Relaxed structures: Rh(001) on TiO2(110) (brookite structure)

The metal film is strained to fit the substrate, and the learned potential PET-MAD placed it. DFT then relaxed the substrate's upper half and the film's two nearest planes, with the rest of the film rigid.

The substrate's slab alone (32 O and 16 Ti atoms), relaxed in r2SCAN+rVV10:
48
Lattice="0 5.4434 0 -10.5028 0 0 0 0 26.2164" pbc="T T F"
O -6.05 1.974 5.5
O -0.985 3.722 5.784
O -8.752 4.314 5.97
O -8.629 1.864 6.11
O -3.241 5.202 6.058
Ti -4.798 0.796 6.253
Ti -7.122 3.183 6.277
O -0.433 0.993 6.458
O -3.63 2.246 6.528
O -6.075 4.71 6.454
Ti -10.172 2.935 6.616
Ti -1.69 5.083 6.922
Ti -9.16 0.308 7.065
O -10.273 4.433 7.96
O -5.045 0.899 8.089
O -7.306 3.223 8.161
Ti -3.477 2.324 8.275
O -7.833 0.509 8.415
O -1.94 3.429 8.383
O -9.879 2.006 8.496
O -2.271 0.665 8.569
Ti -6.151 4.905 8.569
O -4.761 3.627 8.73
Ti -8.133 2.206 9.537
Ti -0.387 3.237 9.452
O -3.758 1.819 10.261
Ti -2.367 0.541 10.422
O -6.245 4.783 10.422
O -9.143 3.439 10.493
O -6.58 2.021 10.607
O -0.686 4.938 10.575
Ti -5.041 3.123 10.715
O -1.213 2.224 10.83
O -3.473 4.547 10.902
O -8.748 1.013 11.029
Ti -9.863 5.139 11.924
Ti -6.827 0.365 12.069
Ti -8.847 2.514 12.373
O -2.442 0.736 12.536
O -4.887 3.2 12.464
O -8.085 4.453 12.53
Ti -1.395 2.263 12.715
Ti -3.719 4.649 12.739
O -5.277 0.244 12.934
O -10.391 3.583 12.879
O -10.268 1.133 13.019
O -7.532 1.724 13.206
O -2.467 3.471 13.494

The strained film alone (32 Rh atoms), relaxed in r2SCAN+rVV10:
32
Lattice="0 5.4434 0 -10.5028 0 0 0 0 26.2164" pbc="T T F"
Rh -9.214 0.357 15.516
Rh -6.588 0.357 15.516
Rh -3.963 0.357 15.516
Rh -1.337 0.357 15.516
Rh -9.214 3.079 15.516
Rh -6.588 3.079 15.516
Rh -3.963 3.079 15.516
Rh -1.337 3.079 15.516
Rh -7.905 1.719 17.352
Rh -5.279 1.719 17.352
Rh -2.654 1.719 17.352
Rh -0.028 1.719 17.352
Rh -7.905 4.441 17.352
Rh -5.279 4.441 17.352
Rh -2.654 4.441 17.352
Rh -0.028 4.441 17.352
Rh -9.219 0.359 19.249
Rh -6.593 0.359 19.249
Rh -3.967 0.359 19.249
Rh -1.342 0.359 19.249
Rh -9.219 3.08 19.249
Rh -6.593 3.08 19.249
Rh -3.967 3.08 19.249
Rh -1.342 3.08 19.249
Rh -7.906 1.719 21.143
Rh -5.28 1.719 21.143
Rh -2.655 1.719 21.143
Rh -0.029 1.719 21.143
Rh -7.906 4.441 21.143
Rh -5.28 4.441 21.143
Rh -2.655 4.441 21.143
Rh -0.029 4.441 21.143
